Relaxed structures from a DFT study of a free-standing (0001) film of 3 cation layers cut from wurtzite (P63mc) GaN; 2×2 cell, with 3 × (OH⁻ added on the positive face and H⁺ added on the negative face) per 35 Å² cell

They can include metastable forms, forms that only their symmetry keeps from distorting, and reference structures, such as a clean host or a free molecule. Many lattices were held, and may come from another functional. Learned potentials proposed many of the starting structures, and made any amorphous part.

A film (12 Ga, 6 H, 12 N and 3 O atoms), relaxed in r2SCAN+rVV10:
33
Lattice="6.3693 0 0 3.1847 5.516 0 0 0 23.1" pbc="T T F"
H 3.207 1.831 6.985
H 6.406 1.807 6.997
H 4.751 4.61 6.989
N 8.013 4.594 7.944
N 3.221 1.831 8.005
N 6.398 1.838 8.018
N 4.795 4.589 8.008
Ga 4.804 0.835 8.6
Ga 1.63 0.915 8.635
Ga 3.148 3.693 8.617
Ga 6.468 3.729 8.563
N 6.384 3.713 10.509
N 1.619 0.917 10.555
N 4.795 0.918 10.562
N 3.208 3.626 10.583
Ga 6.384 1.883 11.127
Ga 4.785 4.581 11.2
Ga 7.992 4.585 11.201
Ga 3.214 1.797 11.286
N 6.398 1.959 13.018
N 4.754 4.592 13.13
N 8.024 4.579 13.157
N 3.209 1.72 13.322
Ga 1.45 0.884 13.787
Ga 4.969 0.889 13.783
Ga 3.212 3.613 13.838
Ga 6.38 3.748 13.767
O 6.382 0.709 15.189
O 6.118 3.934 15.569
O 3.175 3.641 15.682
H 3.182 5.352 15.668
H 4.082 3.514 16.009
H 6.838 3.599 16.115
